Relaxed point defects in Hf2SiGeO8 (I-4)

Each is one defect in a periodic cell, named by the atoms that it adds and removes. Nearby atoms may have rearranged, and its site needn't be the most stable one. Unless it was free, the lattice is the bulk crystal's, which may come from another functional.

One interstitial Ni atom (Ge8Hf16NiO64Si8, charge +2, atomic moments summing to 1.9 μB), loosely relaxed in r2SCAN:
97
Lattice="-9.5772 0 0 0 -9.5772 0 -4.7886 -4.7886 10.4939" pbc="T T T"
Si -9.547 -9.557 0.01
Si -4.82 -0.026 0.011
Ni -2.397 -4.792 0.598
O -4.006 -5.994 0.741
O -0.787 -3.589 0.742
O -5.595 -8.392 0.831
O -0.785 -8.355 0.82
O -8.782 -5.999 0.837
O -5.586 -3.584 0.839
O -8.774 -1.192 0.83
O -4.006 -1.228 0.821
O -8.011 -3.473 1.749
O -3.21 -8.27 1.764
O -7.996 -8.232 1.765
O -6.359 -6.111 1.75
O -6.371 -1.352 1.767
O -1.581 -1.312 1.765
O -1.642 -6.033 1.911
O -3.145 -3.552 1.914
Ge -7.184 -9.581 2.594
Hf -9.574 -7.158 2.622
Hf -4.829 -7.224 2.638
Ge -7.183 -4.791 2.632
Hf -9.537 -2.355 2.637
Hf -4.79 -2.428 2.624
Ge -2.395 -9.579 2.677
Ge -2.394 -4.797 3.125
O -8.51 -10.361 3.482
O -3.726 -10.435 3.487
O -5.861 -8.795 3.481
O -10.644 -8.72 3.487
O -3.872 -5.653 3.531
O -8.515 -5.601 3.492
O -5.858 -3.977 3.495
O -10.502 -3.924 3.534
O -5.928 -11.209 4.436
O -10.774 -11.134 4.42
O -3.598 -8.02 4.42
O -8.443 -7.945 4.436
O -6.026 -6.41 4.426
O -10.931 -6.238 4.409
O -3.447 -3.334 4.412
O -8.346 -3.168 4.426
Hf -9.573 -9.56 5.243
Hf -4.797 -9.594 5.242
Si -11.928 -11.97 5.271
Si -7.157 -11.96 5.254
Si -7.214 -7.197 5.255
Si -2.445 -7.184 5.272
Hf -4.854 -4.834 5.279
Hf -9.516 -4.746 5.281
O -7.966 -10.752 6.055
O -3.21 -10.807 6.07
O -6.404 -8.406 6.055
O -11.16 -8.347 6.068
O -7.985 -5.985 6.092
O -3.246 -6.004 6.108
O -11.126 -3.574 6.107
O -6.385 -3.593 6.093
O -10.39 -10.626 7.003
O -5.602 -10.638 7.024
O -8.768 -8.517 7.023
O -3.979 -8.529 7.003
O -5.618 -5.864 7.021
O -10.393 -5.839 7.006
O -8.753 -3.717 7.021
O -3.979 -3.742 7.008
Ge -4.787 -11.988 7.847
Hf -7.186 -9.578 7.81
Ge -9.583 -7.169 7.847
Hf -7.186 -4.791 7.842
Ge -9.587 -11.962 7.858
Hf -11.973 -9.578 7.853
Ge -4.782 -7.193 7.859
Hf -11.974 -4.79 7.869
O -10.911 -12.775 8.732
O -6.127 -12.789 8.719
O -8.235 -11.166 8.71
O -13.079 -11.144 8.745
O -10.866 -8.015 8.747
O -6.134 -7.992 8.71
O -13.034 -6.384 8.732
O -8.242 -6.369 8.72
O -10.836 -10.381 9.642
O -13.112 -8.778 9.641
O -13.149 -13.567 9.666
O -8.398 -13.616 9.664
O -5.999 -10.389 9.728
O -8.371 -8.77 9.728
O -10.795 -5.593 9.666
O -5.969 -5.544 9.663
Hf -7.211 -12.152 10.458
Hf -11.977 -11.991 10.489
Si -14.266 -9.586 10.459
Si -9.681 -9.573 10.459
Hf -11.968 -7.169 10.49
Hf -7.157 -7.008 10.459

One interstitial Ni atom (Ge8Hf16NiO64Si8, charge +4), loosely relaxed in r2SCAN:
97
Lattice="-9.5772 0 0 0 -9.5772 0 -4.7886 -4.7886 10.4939" pbc="T T T"
Hf -7.17 -7.188 0.004
O -5.554 -8.336 0.814
O -8.79 -6.042 0.813
O -0.82 -3.662 0.799
O -5.516 -3.489 0.806
O -8.826 -1.311 0.805
O -3.946 -1.138 0.801
O -0.931 -8.626 0.922
O -3.834 -5.751 0.922
O -3.237 -8.144 1.719
O -1.53 -6.234 1.718
O -7.855 -3.558 1.708
O -6.488 -1.242 1.707
O -8.011 -8.242 1.763
O -6.332 -6.134 1.765
O -3.241 -3.305 1.93
O -1.525 -1.495 1.929
Ge -2.218 -9.412 2.364
Ge -2.546 -4.964 2.365
Hf -9.313 -2.53 2.533
Hf -5.028 -2.266 2.53
Ge -7.245 -9.524 2.7
Hf -9.526 -7.156 2.657
Hf -4.815 -7.219 2.656
Ge -7.095 -4.851 2.703
O -3.501 -10.473 3.326
O -10.84 -3.903 3.324
Ni -2.382 -2.4 3.291
O -8.578 -10.419 3.465
O -10.614 -8.766 3.501
O -5.787 -8.84 3.47
O -3.728 -5.61 3.502
O -8.555 -5.535 3.47
O -5.761 -3.955 3.466
O -5.987 -11.16 4.384
O -8.329 -8.014 4.39
O -3.602 -7.995 4.421
O -10.739 -6.38 4.421
O -6.012 -6.361 4.39
O -8.352 -3.217 4.383
O -10.902 -11.278 4.601
O -3.431 -3.099 4.606
Hf -9.6 -9.578 5.25
Si -11.959 -7.188 5.238
Si -7.169 -7.188 5.245
Hf -4.737 -4.795 5.25
Hf -4.793 -9.531 5.299
Hf -9.547 -4.848 5.302
Si -7.17 -2.4 5.258
Si -11.953 -11.973 5.813
O -8.014 -10.785 6.051
O -11.173 -8.399 6.069
O -6.378 -8.371 6.076
O -7.962 -6.007 6.076
O -3.168 -5.978 6.07
O -6.326 -3.592 6.053
O -3.259 -10.628 6.166
O -11.079 -3.747 6.169
O -10.574 -10.883 6.937
O -3.77 -3.5 6.939
O -5.638 -10.658 6.996
O -8.817 -8.604 7.011
O -3.994 -8.479 7.027
O -10.346 -5.899 7.026
O -5.524 -5.773 7.011
O -8.7 -3.72 6.996
Hf -7.179 -9.582 7.847
Hf -7.165 -4.795 7.848
Ge -9.56 -12.034 7.906
Ge -4.78 -11.923 7.906
Hf -12.012 -9.529 7.899
Ge -9.544 -7.223 7.874
Ge -4.796 -7.154 7.871
Hf -11.903 -4.848 7.9
O -6.068 -12.817 8.744
O -8.272 -11.137 8.742
O -10.883 -8.008 8.742
O -6.125 -7.996 8.696
O -13.035 -6.372 8.742
O -8.215 -6.381 8.696
O -10.901 -12.817 8.766
O -13.014 -11.14 8.762
O -8.366 -13.545 9.624
O -5.974 -10.409 9.621
O -13.196 -13.579 9.698
O -10.721 -10.377 9.698
O -13.158 -8.788 9.66
O -8.347 -8.737 9.657
O -10.761 -5.591 9.66
O -5.994 -5.639 9.657
Hf -7.173 -11.977 10.415
Hf -11.958 -7.189 10.43
Hf -7.172 -7.188 10.403
Si -9.571 -14.328 10.462
Si -14.349 -9.626 10.462
Si -9.566 -9.507 10.471
Si -14.352 -4.869 10.471

One interstitial Ni atom (Ge8Hf16NiO64Si8), loosely relaxed in r2SCAN:
97
Lattice="-9.5772 0 0 0 -9.5772 0 -4.7886 -4.7886 10.4939" pbc="T T T"
Si -9.563 -9.574 0.015
Ni -4.762 -2.645 0.541
O -5.864 -4.06 0.718
O -5.591 -8.361 0.801
O -0.786 -8.364 0.814
O -3.98 -6.081 0.807
O -8.752 -5.98 0.819
O -0.781 -3.595 0.822
O -8.773 -1.191 0.839
O -3.893 -1.018 0.757
O -8.017 -8.263 1.756
O -3.178 -8.238 1.767
O -6.394 -6.246 1.8
O -1.568 -6.111 1.765
O -7.997 -3.418 1.779
O -3.195 -3.402 1.826
O -6.354 -1.329 1.83
O -1.557 -1.32 1.773
Ge -7.122 -4.785 2.513
Ge -7.183 -9.563 2.636
Ge -2.357 -9.556 2.623
Hf -4.765 -7.194 2.632
Hf -9.543 -7.143 2.634
Ge -2.374 -4.773 2.621
Hf -9.554 -2.381 2.648
Hf -4.778 -2.333 2.871
O -8.517 -10.368 3.508
O -3.673 -10.336 3.542
O -5.83 -8.765 3.49
O -10.607 -8.743 3.476
O -8.462 -5.562 3.45
O -3.717 -5.584 3.466
O -10.612 -3.971 3.482
O -5.843 -3.986 3.483
O -10.768 -11.159 4.423
O -8.363 -7.956 4.419
O -3.578 -7.954 4.425
O -10.742 -6.369 4.415
O -5.937 -6.396 4.442
O -8.387 -3.154 4.445
O -5.979 -11.146 4.495
O -3.576 -3.189 4.484
Hf -9.564 -9.564 5.244
Si -11.942 -7.169 5.234
Si -7.162 -7.166 5.241
Hf -9.542 -4.772 5.228
Si -11.939 -11.957 5.28
Si -7.191 -11.964 5.286
Hf -4.772 -9.526 5.276
Hf -4.78 -4.809 5.252
O -3.185 -10.763 6.092
O -7.964 -10.749 6.096
O -11.161 -8.379 6.055
O -6.379 -8.368 6.083
O -7.956 -5.961 6.057
O -3.169 -5.976 6.063
O -11.149 -3.597 6.069
O -6.371 -3.594 6.074
O -10.386 -10.654 6.965
O -5.577 -10.616 7.03
O -8.759 -8.521 7.009
O -3.968 -8.506 7.008
O -10.363 -5.847 6.992
O -5.582 -5.845 7.022
O -8.747 -3.702 6.996
O -3.973 -3.743 7.016
Hf -11.97 -9.6 7.849
Ge -9.573 -7.184 7.85
Hf -11.963 -4.814 7.847
Ge -9.591 -11.969 7.871
Ge -4.782 -11.979 7.853
Hf -7.174 -9.576 7.86
Ge -4.778 -7.181 7.873
Hf -7.182 -4.779 7.854
O -10.907 -12.84 8.692
O -6.128 -12.767 8.706
O -13.029 -11.187 8.718
O -8.261 -11.133 8.727
O -10.899 -8.021 8.698
O -6.111 -7.989 8.732
O -13.017 -6.389 8.726
O -8.225 -6.383 8.706
O -10.738 -10.562 9.504
O -8.381 -13.505 9.597
O -13.164 -8.807 9.641
O -10.791 -5.546 9.628
O -13.165 -13.581 9.663
O -5.985 -10.378 9.673
O -8.38 -8.841 9.675
O -5.973 -5.562 9.664
Si -9.592 -14.284 10.409
Si -9.566 -9.803 10.357
Hf -11.995 -12.023 10.477
Hf -7.142 -11.985 10.487
Si -14.356 -9.583 10.484
Hf -11.98 -7.197 10.491
Hf -7.1 -7.159 10.488

One interstitial Ni atom (Ge8Hf16NiO64Si8, charge +1, atomic moments summing to 1 μB), relaxed in r2SCAN:
97
Lattice="-9.5772 0 0 0 -9.5772 0 -4.7886 -4.7886 10.4939" pbc="T T T"
Hf -2.383 -7.296 0.001
Ni -2.358 -4.627 0.6
O -5.582 -8.358 0.806
O -0.771 -8.402 0.814
O -8.764 -6.002 0.839
O -3.985 -5.947 0.752
O -5.591 -3.585 0.822
O -0.721 -3.563 0.79
O -8.771 -1.214 0.816
O -4.013 -1.202 0.808
O -3.241 -8.296 1.746
O -1.581 -1.31 1.747
O -7.97 -8.269 1.751
O -6.362 -6.121 1.756
O -7.992 -3.467 1.76
O -6.368 -1.347 1.765
O -1.62 -6.308 1.895
O -3.169 -3.442 1.885
Ge -7.175 -9.6 2.622
Hf -9.532 -7.223 2.634
Hf -4.817 -7.211 2.623
Ge -7.183 -4.797 2.63
Hf -9.563 -2.379 2.62
Hf -4.784 -2.416 2.635
Ge -2.398 -9.581 2.65
Ge -2.338 -4.899 2.855
O -8.524 -10.381 3.473
O -3.73 -10.407 3.488
O -10.639 -8.764 3.489
O -5.848 -8.781 3.473
O -8.519 -5.606 3.483
O -3.803 -5.619 3.498
O -10.572 -3.971 3.501
O -5.861 -3.977 3.492
O -10.786 -11.172 4.417
O -5.977 -11.172 4.427
O -8.402 -7.976 4.417
O -3.599 -7.994 4.413
O -5.998 -6.398 4.411
O -10.846 -6.318 4.422
O -8.376 -3.182 4.423
O -3.582 -3.229 4.443
Si -7.183 -11.96 5.243
Hf -9.592 -9.576 5.24
Hf -4.794 -9.58 5.244
Si -7.196 -7.184 5.241
Si -2.422 -7.185 5.259
Hf -9.553 -4.777 5.266
Hf -4.816 -4.799 5.256
Si -11.972 -2.401 5.255
O -7.985 -10.756 6.056
O -3.205 -10.787 6.082
O -11.184 -8.382 6.06
O -6.396 -8.39 6.051
O -7.977 -5.971 6.06
O -3.22 -5.989 6.082
O -11.168 -3.598 6.074
O -6.385 -3.576 6.083
O -10.383 -10.626 7.009
O -5.609 -10.619 7.027
O -8.773 -8.492 6.974
O -3.988 -8.515 7.004
O -10.384 -5.852 7.011
O -5.613 -5.85 7.001
O -8.767 -3.716 7.009
O -3.984 -3.742 7.017
Ge -4.79 -11.973 7.838
Hf -11.982 -9.577 7.849
Hf -7.211 -9.558 7.815
Hf -7.178 -4.765 7.836
Ge -9.574 -11.959 7.867
Ge -9.578 -7.185 7.873
Ge -4.797 -7.179 7.859
Hf -11.968 -4.795 7.859
O -10.913 -12.773 8.714
O -6.119 -12.768 8.725
O -8.221 -11.161 8.712
O -13.078 -11.146 8.742
O -10.925 -7.988 8.712
O -6.145 -7.987 8.705
O -13.043 -6.372 8.724
O -8.24 -6.339 8.699
O -10.835 -10.386 9.64
O -13.11 -8.776 9.644
O -8.499 -8.731 9.571
O -5.962 -5.561 9.635
O -13.139 -13.576 9.661
O -8.379 -13.582 9.657
O -10.785 -5.58 9.662
O -5.992 -10.351 9.752
Si -9.666 -9.565 10.433
Hf -7.197 -7.026 10.445
Si -9.592 -14.359 10.488
Hf -11.974 -11.995 10.482
Si -14.255 -9.579 10.481
Hf -11.96 -7.165 10.489
Si -14.33 -4.796 10.482

One interstitial Ni atom (Ge8Hf16NiO64Si8, charge +3, atomic moments summing to 1 μB), loosely relaxed in r2SCAN:
97
Lattice="-9.5772 0 0 0 -9.5772 0 -4.7886 -4.7886 10.4939" pbc="T T T"
Si -9.54 -9.54 0.014
Si -4.828 -0.041 0.013
Ni -2.398 -4.792 0.616
O -4.011 -6.009 0.741
O -0.782 -3.571 0.741
O -5.594 -8.398 0.829
O -0.787 -8.338 0.818
O -8.789 -6.002 0.845
O -5.58 -3.581 0.845
O -8.775 -1.184 0.828
O -4.005 -1.243 0.818
O -6.356 -6.104 1.741
O -8.014 -3.478 1.74
O -3.202 -8.264 1.766
O -7.998 -8.231 1.766
O -6.372 -1.352 1.767
O -1.589 -1.317 1.767
O -1.668 -5.942 1.885
O -3.124 -3.635 1.887
Ge -7.184 -9.579 2.598
Hf -9.562 -7.157 2.62
Hf -4.838 -7.231 2.64
Ge -7.184 -4.79 2.633
Hf -4.805 -2.424 2.618
Hf -9.531 -2.349 2.64
Ge -2.395 -9.579 2.687
Ge -2.396 -4.79 3.201
O -8.508 -10.359 3.485
O -3.728 -10.443 3.481
O -5.863 -8.798 3.484
O -10.642 -8.713 3.482
O -3.883 -5.663 3.536
O -8.516 -5.6 3.491
O -5.854 -3.978 3.492
O -10.488 -3.915 3.538
O -5.921 -11.215 4.433
O -10.775 -11.123 4.414
O -3.595 -8.033 4.414
O -8.451 -7.941 4.433
O -6.035 -6.411 4.421
O -10.951 -6.235 4.373
O -3.421 -3.343 4.375
O -8.336 -3.169 4.421
Hf -9.573 -9.56 5.242
Hf -4.797 -9.597 5.241
Si -11.919 -11.967 5.267
Si -7.152 -11.959 5.253
Si -7.217 -7.199 5.254
Si -2.451 -7.19 5.267
Hf -4.865 -4.847 5.278
Hf -9.505 -4.734 5.279
O -7.963 -10.751 6.052
O -3.216 -10.82 6.071
O -6.406 -8.407 6.052
O -11.153 -8.336 6.071
O -7.987 -5.988 6.096
O -3.244 -6.001 6.095
O -11.126 -3.579 6.096
O -6.382 -3.592 6.096
O -10.396 -10.627 6.995
O -5.603 -10.633 7.036
O -8.766 -8.524 7.035
O -3.972 -8.53 6.995
O -5.618 -5.869 7.018
O -10.393 -5.838 6.993
O -8.753 -3.712 7.019
O -3.977 -3.743 6.995
Ge -4.786 -11.996 7.834
Hf -7.185 -9.578 7.79
Ge -9.584 -7.162 7.834
Hf -7.186 -4.791 7.833
Ge -9.592 -11.959 7.853
Hf -11.973 -9.579 7.851
Ge -4.777 -7.198 7.853
Hf -11.972 -4.791 7.858
O -10.924 -12.766 8.722
O -6.136 -12.771 8.717
O -8.248 -11.154 8.712
O -6.121 -8.004 8.712
O -13.022 -6.392 8.722
O -8.234 -6.388 8.717
O -13.121 -11.121 8.767
O -10.824 -8.038 8.767
O -10.841 -10.385 9.642
O -13.107 -8.774 9.642
O -13.149 -13.562 9.658
O -8.408 -13.635 9.656
O -10.798 -5.597 9.658
O -5.96 -5.523 9.656
O -6.069 -10.364 9.819
O -8.299 -8.795 9.82
Hf -7.242 -12.188 10.446
Hf -7.128 -6.971 10.447
Hf -11.977 -11.996 10.486
Si -14.247 -9.571 10.482
Si -9.701 -9.587 10.48
Hf -11.969 -7.163 10.485
